Relaxed structures: P63/mmc InSe(0001) on Immm Rb2PtS2(011)

6 cells of InSe(0001) on 4 of Rb2PtS2(011), with [1-100] along [100]; the film is strained by +4.5% and +0.9% in the plane and −1.8% along its normal. The learned potential PET-MAD placed the film on the substrate, for up to three pairs of terminations. DFT then relaxed up to 6 Å on each side of the interface, with the rest of the substrate held and the rest of the film rigid, and the same atoms of each slab alone.

The interface (36 In, 16 Pt, 32 Rb, 32 S and 36 Se atoms), relaxed in r2SCAN+rVV10:
152
Lattice="-7.283 0 0 0 -12.191 0 0 0 60.48" pbc="T T F"
Rb -3.644 -10.524 7.259
Rb -0.003 -10.524 7.259
Rb -5.465 -4.429 7.259
Rb -1.823 -4.429 7.259
S -5.467 -7.806 7.765
S -1.826 -7.806 7.765
S -3.646 -1.711 7.765
S -0.005 -1.711 7.765
Pt -3.648 -6.911 8.996
Pt -0.006 -6.911 8.996
Pt -5.468 -0.816 8.996
Pt -1.827 -0.816 8.996
S -3.647 -12.067 10.204
S -0.006 -12.067 10.204
S -5.468 -5.971 10.204
S -1.827 -5.971 10.204
Rb -5.466 -9.305 10.823
Rb -1.824 -9.305 10.823
Rb -3.645 -3.21 10.823
Rb -0.004 -3.21 10.823
Rb -3.642 -6.228 13.025
Rb 0 -6.228 13.025
Rb -5.462 -0.133 13.025
Rb -1.821 -0.133 13.025
S -3.642 -9.562 13.597
S 0 -9.562 13.597
S -5.462 -3.466 13.597
S -1.821 -3.466 13.597
Pt -5.462 -8.652 14.823
Pt -1.821 -8.652 14.823
Pt -3.642 -2.557 14.823
Pt 0 -2.557 14.823
S -3.642 -7.743 16.049
S 0 -7.743 16.049
S -5.462 -1.647 16.049
S -1.821 -1.647 16.049
Rb -3.642 -11.077 16.621
Rb 0 -11.077 16.621
Rb -5.462 -4.981 16.621
Rb -1.821 -4.981 16.621
Rb -5.462 -7.997 18.858
Rb -1.821 -7.997 18.858
Rb -3.642 -1.902 18.858
Rb 0 -1.902 18.858
S -5.462 -11.331 19.43
S -1.821 -11.331 19.43
S -3.642 -5.236 19.43
S 0 -5.236 19.43
Pt -3.642 -10.422 20.656
Pt 0 -10.422 20.656
Pt -5.462 -4.326 20.656
Pt -1.821 -4.326 20.656
S -5.462 -9.512 21.882
S -1.821 -9.512 21.882
S -3.642 -3.417 21.882
S 0 -3.417 21.882
Rb -3.642 -6.751 22.454
Rb 0 -6.751 22.454
Rb -5.462 -0.655 22.454
Rb -1.821 -0.655 22.454
Rb -7.275 -9.784 24.684
Rb -3.648 -9.784 24.684
Rb -5.46 -3.662 24.683
Rb -1.822 -3.66 24.684
S -1.819 -6.989 25.232
S -5.462 -7.016 25.259
S -3.641 -0.907 25.303
S -0.002 -0.9 25.296
Pt -5.463 -12.186 26.529
Pt -1.822 -12.176 26.525
Pt -7.281 -6.081 26.466
Pt -3.641 -6.083 26.466
S -5.459 -5.164 27.683
S -1.822 -5.185 27.687
S -7.279 -11.29 27.758
S -3.647 -11.287 27.758
Rb -1.802 -8.587 28.093
Rb -5.442 -8.507 28.295
Rb -0.035 -2.464 28.28
Rb -3.645 -2.443 28.345
Se -5.656 -10.427 31.344
Se -5.657 -6.376 31.322
Se -2.008 -4.314 31.335
Se -2.003 -0.282 31.272
Se -5.661 -2.303 31.422
Se -2.046 -8.391 31.473
In -0.766 -10.476 32.563
In -4.489 -8.396 32.629
In -0.751 -6.328 32.576
In -4.399 -4.367 32.573
In -0.827 -2.279 32.608
In -4.37 -0.244 32.555
In -0.778 -10.436 35.369
In -4.42 -8.397 35.402
In -0.778 -6.359 35.375
In -4.42 -4.338 35.375
In -0.776 -2.299 35.393
In -4.416 -0.265 35.365
Se -5.66 -10.428 36.573
Se -2.018 -8.397 36.573
Se -5.66 -6.365 36.573
Se -2.018 -4.333 36.573
Se -5.66 -2.301 36.573
Se -2.018 -0.269 36.573
Se -0.763 -10.426 39.669
Se -4.404 -8.394 39.669
Se -0.763 -6.362 39.669
Se -4.404 -4.33 39.669
Se -0.763 -2.299 39.669
Se -4.404 -0.267 39.669
In -5.644 -10.427 40.875
In -2.003 -8.395 40.875
In -5.644 -6.363 40.875
In -2.003 -4.331 40.875
In -5.644 -2.299 40.875
In -2.003 -0.268 40.875
In -5.647 -10.425 43.672
In -2.005 -8.393 43.672
In -5.647 -6.361 43.672
In -2.005 -4.329 43.672
In -5.647 -2.298 43.672
In -2.005 -0.266 43.672
Se -0.765 -10.426 44.88
Se -4.406 -8.394 44.88
Se -0.765 -6.362 44.88
Se -4.406 -4.33 44.88
Se -0.765 -2.299 44.88
Se -4.406 -0.267 44.88
Se -5.658 -10.426 47.975
Se -2.017 -8.395 47.975
Se -5.658 -6.363 47.975
Se -2.017 -4.331 47.975
Se -5.658 -2.299 47.975
Se -2.017 -0.267 47.975
In -0.777 -10.426 49.181
In -4.419 -8.394 49.181
In -0.777 -6.362 49.181
In -4.419 -4.33 49.181
In -0.777 -2.299 49.181
In -4.419 -0.267 49.181
In -0.776 -10.429 51.982
In -4.418 -8.397 51.982
In -0.776 -6.365 51.982
In -4.418 -4.333 51.982
In -0.776 -2.301 51.982
In -4.418 -0.269 51.982
Se -5.657 -10.43 53.188
Se -2.016 -8.398 53.188
Se -5.657 -6.366 53.188
Se -2.016 -4.335 53.188
Se -5.657 -2.303 53.188
Se -2.016 -0.271 53.188

The strained slab of P63/mmc InSe(0001) alone (36 In and 36 Se atoms), relaxed in r2SCAN+rVV10:
72
Lattice="-7.283 0 0 0 -12.191 0 0 0 35.84" pbc="T T F"
Se -5.665 -10.426 7.008
Se -2.023 -8.394 7.008
Se -5.665 -6.362 7.008
Se -2.023 -4.33 7.008
Se -5.665 -2.299 7.008
Se -2.023 -0.267 7.008
In -0.783 -10.426 8.215
In -4.425 -8.394 8.215
In -0.783 -6.362 8.215
In -4.425 -4.33 8.215
In -0.783 -2.299 8.215
In -4.425 -0.267 8.215
In -0.783 -10.424 11.015
In -4.424 -8.392 11.015
In -0.783 -6.36 11.015
In -4.424 -4.329 11.015
In -0.783 -2.297 11.015
In -4.424 -0.265 11.015
Se -5.666 -10.424 12.218
Se -2.024 -8.392 12.218
Se -5.666 -6.36 12.218
Se -2.024 -4.328 12.218
Se -5.666 -2.296 12.218
Se -2.024 -0.265 12.218
Se -0.768 -10.421 15.314
Se -4.41 -8.389 15.314
Se -0.768 -6.357 15.314
Se -4.41 -4.326 15.314
Se -0.768 -2.294 15.314
Se -4.41 -0.262 15.314
In -5.65 -10.422 16.52
In -2.009 -8.39 16.52
In -5.65 -6.358 16.52
In -2.009 -4.326 16.52
In -5.65 -2.295 16.52
In -2.009 -0.263 16.52
In -5.653 -10.42 19.316
In -2.011 -8.388 19.316
In -5.653 -6.356 19.316
In -2.011 -4.325 19.316
In -5.653 -2.293 19.316
In -2.011 -0.261 19.316
Se -0.77 -10.421 20.524
Se -4.412 -8.389 20.524
Se -0.77 -6.357 20.524
Se -4.412 -4.326 20.524
Se -0.77 -2.294 20.524
Se -4.412 -0.262 20.524
Se -5.664 -10.422 23.619
Se -2.023 -8.39 23.619
Se -5.664 -6.358 23.619
Se -2.023 -4.326 23.619
Se -5.664 -2.294 23.619
Se -2.023 -0.262 23.619
In -0.783 -10.421 24.825
In -4.425 -8.389 24.825
In -0.783 -6.358 24.825
In -4.425 -4.326 24.825
In -0.783 -2.294 24.825
In -4.425 -0.262 24.825
In -0.782 -10.424 27.627
In -4.423 -8.392 27.627
In -0.782 -6.36 27.627
In -4.423 -4.328 27.627
In -0.782 -2.296 27.627
In -4.423 -0.265 27.627
Se -5.663 -10.425 28.832
Se -2.022 -8.393 28.832
Se -5.663 -6.362 28.832
Se -2.022 -4.33 28.832
Se -5.663 -2.298 28.832
Se -2.022 -0.266 28.832
